Relaxed surfaces of BaCaAg (P21/c)

Miller indices refer to the conventional cell with roughly a = 8.1 Å, b = 6.9 Å, c = 8.8 Å, beta = 109.3°. A slab's termination, or an adsorbate's site, needn't be the most stable one. Unless it was free, the lattice is the bulk crystal's, which may come from another functional.

A (100) slab (4 Ag, 4 Ba and 4 Ca atoms), relaxed in RPBE with the first 6 atoms held:
12
Lattice="7.0429 0 0 0 8.9103 0 0 0 21.3542" pbc="T T F"
Ba 0.646 3.294 6.605
Ba 2.875 7.749 6.605
Ag 4.062 2.063 7.194
Ag 6.503 6.518 7.194
Ca 6.035 0.212 8.918
Ca 4.529 4.667 8.918
Ca 2.513 1.549 9.942
Ca 1.004 6.009 9.942
Ag 2.978 4.161 11.662
Ag 0.532 8.618 11.67
Ba 6.389 2.927 12.24
Ba 4.172 7.378 12.248

A (100) slab with H added as an adsorbate (4 Ag, 4 Ba, 4 Ca and 1 H atoms), relaxed in r2SCAN with the first 6 atoms held:
13
Lattice="6.8689 0 0 0 8.5822 0 0 0 21.3435" pbc="T T F"
Ba 0.531 3.101 6.511
Ba 2.903 7.393 6.511
Ag 3.884 1.962 7.264
Ag 6.419 6.253 7.264
Ca 5.806 0.16 8.936
Ca 4.497 4.451 8.936
Ca 2.386 1.385 9.872
Ca 0.895 5.697 9.95
H 5.721 5.051 10.853
Ag 2.762 3.834 11.597
Ag 0.506 8.264 11.576
Ba 4.176 6.826 12.123
Ba 6.163 2.854 12.194

A (100) slab with Ba4 beyond the crystal's formula (4 Ag, 8 Ba and 4 Ca atoms, net moment 1.4 μB), relaxed in r2SCAN:
16
Lattice="6.8689 0 0 0 8.5822 0 0 0 25.774" pbc="T T F"
Ba 5.994 2.623 7.947
Ba 4.309 6.914 7.947
Ba 2.636 1.57 10.228
Ba 0.799 5.861 10.228
Ag 6.129 0.312 10.438
Ag 4.174 4.603 10.438
Ca 5.923 2.807 12.267
Ca 4.381 7.098 12.267
Ca 2.488 4.129 13.507
Ca 0.946 8.421 13.507
Ag 0.74 2.333 15.336
Ag 2.695 6.624 15.336
Ba 4.233 1.075 15.546
Ba 6.07 5.366 15.546
Ba 0.875 0.022 17.827
Ba 2.56 4.313 17.827

A (100) slab with Ag4Ba8 beyond the crystal's formula (8 Ag, 12 Ba and 4 Ca atoms, net moment 1.4 μB), relaxed in r2SCAN:
24
Lattice="6.8689 0 0 0 8.5822 0 0 0 30.1244" pbc="T T F"
Ba 2.516 1.638 7.581
Ba 0.918 5.93 7.581
Ba 5.993 2.793 10.048
Ag 2.639 4.048 9.97
Ba 4.31 7.085 10.048
Ag 0.795 8.339 9.97
Ba 2.604 1.575 12.298
Ba 0.831 5.866 12.298
Ag 6.216 0.324 12.563
Ag 4.087 4.616 12.563
Ca 5.841 2.783 14.46
Ca 4.462 7.074 14.46
Ca 2.406 4.153 15.664
Ca 1.028 8.444 15.664
Ag 0.653 2.32 17.562
Ag 2.782 6.612 17.562
Ba 4.265 1.07 17.827
Ba 6.038 5.361 17.827
Ba 2.559 4.143 20.076
Ba 0.876 8.434 20.076
Ag 6.074 2.888 20.154
Ag 4.23 7.179 20.154
Ba 4.352 1.006 22.543
Ba 5.951 5.298 22.543

A (100) slab with Ba4 beyond the crystal's formula (12 Ag, 16 Ba and 12 Ca atoms, net moment 0.7 μB), relaxed in r2SCAN:
40
Lattice="8.5822 0 0 0 13.7378 0 0 0 30.1244" pbc="T T F"
Ca 1.583 4.642 8.052
Ca 5.876 5.676 8.058
Ba 2.74 0.985 9.88
Ag 3.997 4.205 9.943
Ba 7.062 9.321 9.939
Ba 7.052 2.43 9.978
Ag 8.29 6.091 9.955
Ba 2.786 7.856 10.037
Ba 1.554 4.26 12.303
Ba 5.85 5.98 12.341
Ag 4.597 2.637 12.377
Ag 0.332 7.593 12.402
Ba 1.673 11.231 12.39
Ba 5.918 12.849 12.353
Ag 0.371 0.745 12.583
Ag 4.689 9.554 12.601
Ca 2.848 0.996 14.412
Ca 7.004 2.424 14.421
Ca 2.745 7.91 14.412
Ca 7.196 9.288 14.365
Ca 8.482 5.828 15.712
Ca 4.223 11.313 15.704
Ca 8.379 12.742 15.713
Ca 4.031 4.45 15.76
Ag 6.538 4.184 17.523
Ag 2.273 12.993 17.541
Ba 0.972 2.507 17.735
Ag 2.313 6.145 17.723
Ag 6.63 11.1 17.747
Ba 5.309 0.889 17.771
Ba 5.377 7.758 17.783
Ba 1.091 9.478 17.822
Ba 8.441 5.882 20.087
Ba 4.175 11.307 20.146
Ba 4.165 4.417 20.186
Ag 2.937 7.647 20.17
Ag 7.23 9.532 20.182
Ba 8.487 12.752 20.244
Ca 5.351 8.062 22.067
Ca 1.062 9.096 22.073

A (100) slab with Ba4 beyond the crystal's formula (16 Ag, 20 Ba and 16 Ca atoms, net moment 2.8 μB), relaxed in r2SCAN:
52
Lattice="8.5822 0 0 0 13.7378 0 0 0 33.5327" pbc="T T F"
Ba 2.674 1.181 8.105
Ba 6.943 2.294 8.146
Ba 5.826 6.526 9.926
Ba 1.637 4.717 9.987
Ba 1.596 10.721 9.968
Ba 5.976 12.422 9.995
Ag 0.326 0.377 10.421
Ag 4.615 3.136 10.396
Ag 0.259 7.593 10.93
Ag 4.581 9.586 11.009
Ca 2.941 1.053 12.031
Ca 7.13 2.332 12.11
Ca 2.746 7.854 12.604
Ca 7.113 9.339 12.629
Ca 4.309 4.49 13.357
Ca 0.022 12.692 13.404
Ca 8.316 5.819 13.481
Ca 4.058 11.341 13.545
Ag 6.69 3.939 15.321
Ag 2.366 6.185 15.307
Ba 1.166 2.531 15.491
Ag 6.63 11.04 15.47
Ag 2.348 13.056 15.486
Ba 5.421 0.773 15.569
Ba 5.352 7.8 15.827
Ba 1.075 9.492 15.85
Ba 4.215 4.246 17.683
Ba 8.52 5.938 17.706
Ag 2.942 0.682 18.047
Ba 4.124 11.207 18.042
Ba 8.451 12.965 17.964
Ag 7.242 2.698 18.062
Ag 2.923 7.553 18.226
Ag 7.182 9.799 18.212
Ca 1.232 2.397 19.987
Ca 5.267 1.046 20.129
Ca 5.556 7.919 20.052
Ca 0.981 9.248 20.175
Ca 6.759 4.399 20.904
Ca 2.544 5.884 20.929
Ca 6.742 11.405 21.423
Ca 2.349 12.685 21.502
Ag 0.708 4.151 22.524
Ag 5.031 6.145 22.602
Ag 0.675 10.602 23.137
Ag 4.964 13.361 23.112
Ba 7.896 1.316 23.538
Ba 3.653 9.021 23.546
Ba 3.694 3.017 23.565
Ba 8.046 7.212 23.606
Ba 6.929 11.444 25.387
Ba 2.615 12.557 25.428

A (100) slab with Ba6Ca2 beyond the crystal's formula (8 Ag, 14 Ba and 10 Ca atoms, net moment 2.9 μB), relaxed in r2SCAN:
32
Lattice="8.5822 0 0 0 13.7378 0 0 0 25.774" pbc="T T F"
Ba 6.91 2.318 7.95
Ba 2.613 0.658 7.978
Ba 6.994 9.461 7.954
Ca 2.741 8.156 8.36
Ba 1.653 4.377 9.988
Ba 5.879 6.093 10.151
Ba 5.828 12.853 10.343
Ag 0.281 0.669 10.417
Ag 4.611 2.688 10.405
Ag 0.358 7.68 10.393
Ba 1.502 11.109 10.38
Ag 4.603 9.566 10.477
Ca 2.783 0.982 12.194
Ca 7.16 2.513 12.171
Ca 2.797 7.829 12.323
Ca 7.075 9.319 12.343
Ca 4.152 4.419 13.431
Ca 8.43 5.909 13.451
Ca 4.067 11.225 13.603
Ca 8.444 12.756 13.58
Ag 6.624 4.172 15.297
Ba 5.399 0.885 15.431
Ba 1.143 2.629 15.394
Ag 2.287 6.058 15.381
Ag 6.616 11.05 15.369
Ag 2.363 13.069 15.356
Ba 5.348 7.645 15.623
Ba 0.992 9.361 15.786
Ca 8.486 5.582 17.414
Ba 4.233 4.277 17.82
Ba 4.318 11.42 17.824
Ba 0.032 13.079 17.796

A (100) slab (8 Ag, 8 Ba and 8 Ca atoms, net moment 0.6 μB), relaxed in r2SCAN:
24
Lattice="6.8689 0 0 0 8.5822 0 0 0 29.1023" pbc="T T F"
Ba 0.557 3.144 7.802
Ba 2.877 7.435 7.802
Ag 3.888 1.975 8.582
Ag 6.416 6.266 8.582
Ca 5.879 0.187 10.164
Ca 4.424 4.478 10.164
Ca 2.395 1.508 11.254
Ca 1.039 5.799 11.254
Ag 2.79 3.999 13.179
Ag 0.644 8.29 13.179
Ba 6.033 2.741 13.449
Ba 4.27 7.032 13.449
Ba 2.598 1.55 15.653
Ba 0.836 5.841 15.653
Ag 6.224 0.292 15.924
Ag 4.079 4.583 15.924
Ca 5.83 2.783 17.849
Ca 4.474 7.074 17.849
Ca 2.445 4.105 18.938
Ca 0.99 8.396 18.938
Ag 0.453 2.316 20.521
Ag 2.981 6.607 20.521
Ba 3.992 1.147 21.3
Ba 6.311 5.438 21.3

A (100) slab with Ag6Ba12 beyond the crystal's formula (16 Ag, 22 Ba and 10 Ca atoms, net moment 1.3 μB), relaxed in r2SCAN:
48
Lattice="8.5822 0 0 0 13.7378 0 0 0 30.1244" pbc="T T F"
Ba 1.618 4.292 7.571
Ba 1.653 11.527 7.557
Ba 5.976 13.005 7.604
Ca 5.884 5.585 7.961
Ba 7.046 9.329 9.833
Ag 8.3 6.014 9.905
Ba 2.782 7.747 9.929
Ag 4.064 11.134 9.91
Ag 4.019 4.223 9.999
Ag 8.346 12.978 9.993
Ba 2.797 0.946 10.161
Ba 7.094 2.538 10.168
Ba 1.551 11.081 12.231
Ba 1.576 4.338 12.34
Ba 5.864 6.056 12.303
Ba 5.867 12.844 12.297
Ag 0.317 7.557 12.442
Ag 4.628 9.588 12.436
Ag 0.316 0.601 12.626
Ag 4.612 2.816 12.635
Ca 2.779 7.901 14.394
Ca 7.074 9.262 14.404
Ca 2.77 1.052 14.485
Ca 7.097 2.412 14.484
Ca 4.13 11.326 15.64
Ca 8.457 12.685 15.639
Ca 4.153 4.476 15.72
Ca 8.448 5.837 15.731
Ag 6.615 10.921 17.49
Ag 2.329 13.137 17.499
Ag 6.599 4.15 17.689
Ag 2.328 6.18 17.682
Ba 5.36 0.894 17.828
Ba 5.363 7.682 17.821
Ba 1.069 9.4 17.784
Ba 1.093 2.657 17.893
Ba 4.133 11.2 19.957
Ba 8.43 12.792 19.964
Ag 2.881 0.759 20.132
Ag 7.208 9.514 20.126
Ag 7.163 2.604 20.214
Ba 8.445 5.991 20.196
Ag 2.927 7.724 20.22
Ba 4.181 4.409 20.291
Ca 5.343 8.152 22.164
Ba 5.251 0.733 22.521
Ba 0.992 2.211 22.568
Ba 1.027 9.445 22.553

A (100) slab with Ba2Ca2 beyond the crystal's formula (4 Ag, 6 Ba and 6 Ca atoms, net moment 1.4 μB), relaxed in r2SCAN:
16
Lattice="6.8689 0 0 0 8.5822 0 0 0 25.774" pbc="T T F"
Ba 4.541 6.984 7.944
Ca 5.737 2.75 8.391
Ba 2.484 1.577 10.111
Ba 0.873 5.839 10.264
Ag 6.111 0.345 10.371
Ag 4.194 4.616 10.449
Ca 5.864 2.772 12.278
Ca 4.4 7.15 12.252
Ca 2.468 4.077 13.522
Ca 1.004 8.455 13.496
Ag 2.675 6.611 15.325
Ag 0.758 2.3 15.403
Ba 5.996 5.388 15.51
Ba 4.385 1.068 15.663
Ca 1.132 8.477 17.383
Ba 2.328 4.243 17.83

A (100) slab with Ag2Ba4 beyond the crystal's formula (8 Ag, 10 Ba and 6 Ca atoms, net moment 0.1 μB), relaxed in r2SCAN:
24
Lattice="6.8689 0 0 0 8.5822 0 0 0 30.1244" pbc="T T F"
Ba 2.295 1.652 7.554
Ca 1.103 5.912 7.993
Ag 0.801 8.322 9.939
Ba 5.929 2.81 10.039
Ag 2.611 4.045 9.967
Ba 4.388 7.078 9.961
Ba 2.588 1.558 12.287
Ba 0.847 5.875 12.306
Ag 6.211 0.32 12.521
Ag 4.096 4.623 12.524
Ca 5.83 2.775 14.433
Ca 4.464 7.084 14.439
Ca 2.405 4.143 15.685
Ca 1.039 8.452 15.691
Ag 0.658 2.325 17.603
Ag 2.773 6.604 17.6
Ba 4.281 1.086 17.838
Ba 6.022 5.352 17.819
Ba 0.94 8.417 20.085
Ag 6.068 2.905 20.186
Ba 2.481 4.149 20.164
Ag 4.258 7.182 20.158
Ca 5.766 5.315 22.131
Ba 4.574 0.993 22.571

A (100) slab with Ag2Ba4 beyond the crystal's formula (14 Ag, 16 Ba and 12 Ca atoms, net moment 1.5 μB), relaxed in r2SCAN:
42
Lattice="8.5822 0 0 0 13.7378 0 0 0 30.1244" pbc="T T F"
Ca 1.575 4.636 8.058
Ca 5.924 5.714 8.079
Ba 2.722 0.904 9.831
Ba 7.037 2.33 9.906
Ag 4.008 4.203 9.915
Ag 8.331 6.212 9.925
Ba 7.081 9.506 9.926
Ba 2.818 7.857 10.014
Ag 8.353 12.836 10.206
Ba 1.549 4.295 12.242
Ag 4.598 2.643 12.346
Ba 5.885 6.007 12.288
Ag 0.342 7.659 12.394
Ba 1.675 11.167 12.421
Ba 5.856 12.825 12.412
Ag 0.356 0.681 12.51
Ag 4.701 9.51 12.598
Ca 2.804 1.034 14.381
Ca 7.042 2.43 14.355
Ca 2.757 7.899 14.429
Ca 7.161 9.279 14.422
Ca 4.066 4.458 15.703
Ca 8.47 5.838 15.695
Ca 8.423 12.704 15.743
Ca 4.185 11.308 15.769
Ag 6.526 4.228 17.527
Ag 2.288 13.057 17.614
Ba 5.372 0.913 17.712
Ba 0.97 2.571 17.704
Ag 2.303 6.079 17.73
Ba 5.342 7.73 17.836
Ag 6.629 11.095 17.778
Ba 1.096 9.443 17.882
Ag 2.875 0.902 19.918
Ba 8.409 5.881 20.11
Ba 4.146 4.232 20.198
Ag 2.897 7.526 20.2
Ag 7.219 9.534 20.21
Ba 4.19 11.408 20.219
Ba 8.505 12.834 20.293
Ca 5.303 8.024 22.045
Ca 1.07 9.102 22.066

A (100) slab with Ag2Ca4 beyond the crystal's formula (16 Ag, 14 Ba and 18 Ca atoms, net moment 1.5 μB), relaxed in r2SCAN:
48
Lattice="8.5822 0 0 0 13.7378 0 0 0 29.1023" pbc="T T F"
Ba 7.376 4.148 7.822
Ba 3.087 6.538 7.791
Ba 7.506 10.912 7.779
Ca 3.37 12.741 8.276
Ag 1.948 3.236 8.487
Ag 6.179 0.367 8.607
Ag 6.242 7.402 8.589
Ag 2.001 9.887 8.699
Ca 0.313 0.982 9.928
Ca 4.378 2.372 10.057
Ca 0.117 7.91 10.233
Ca 4.529 9.38 10.246
Ca 1.528 4.52 11.215
Ca 5.722 5.838 11.236
Ca 1.467 11.349 11.329
Ca 5.913 12.705 11.303
Ag 4.003 4.026 13.124
Ag 8.276 6.236 13.13
Ag 3.999 10.995 13.237
Ba 7.05 2.563 13.306
Ag 8.307 13.07 13.267
Ba 2.768 0.783 13.382
Ba 2.72 7.769 13.496
Ba 7.034 9.491 13.56
Ba 1.548 4.246 15.543
Ba 5.862 5.969 15.606
Ba 5.814 12.955 15.72
Ag 0.275 0.668 15.835
Ba 1.532 11.175 15.796
Ag 4.583 2.743 15.865
Ag 0.306 7.502 15.973
Ag 4.579 9.712 15.979
Ca 2.67 1.032 17.799
Ca 7.116 2.389 17.774
Ca 2.86 7.9 17.866
Ca 7.054 9.218 17.887
Ca 4.053 4.358 18.856
Ca 8.465 5.827 18.869
Ca 4.204 11.366 19.045
Ca 8.269 12.756 19.174
Ag 6.581 3.851 20.403
Ag 2.341 6.336 20.513
Ag 2.403 13.37 20.496
Ag 6.634 10.502 20.615
Ca 5.212 0.996 20.826
Ba 1.077 2.825 21.323
Ba 5.496 7.2 21.311
Ba 1.206 9.59 21.28
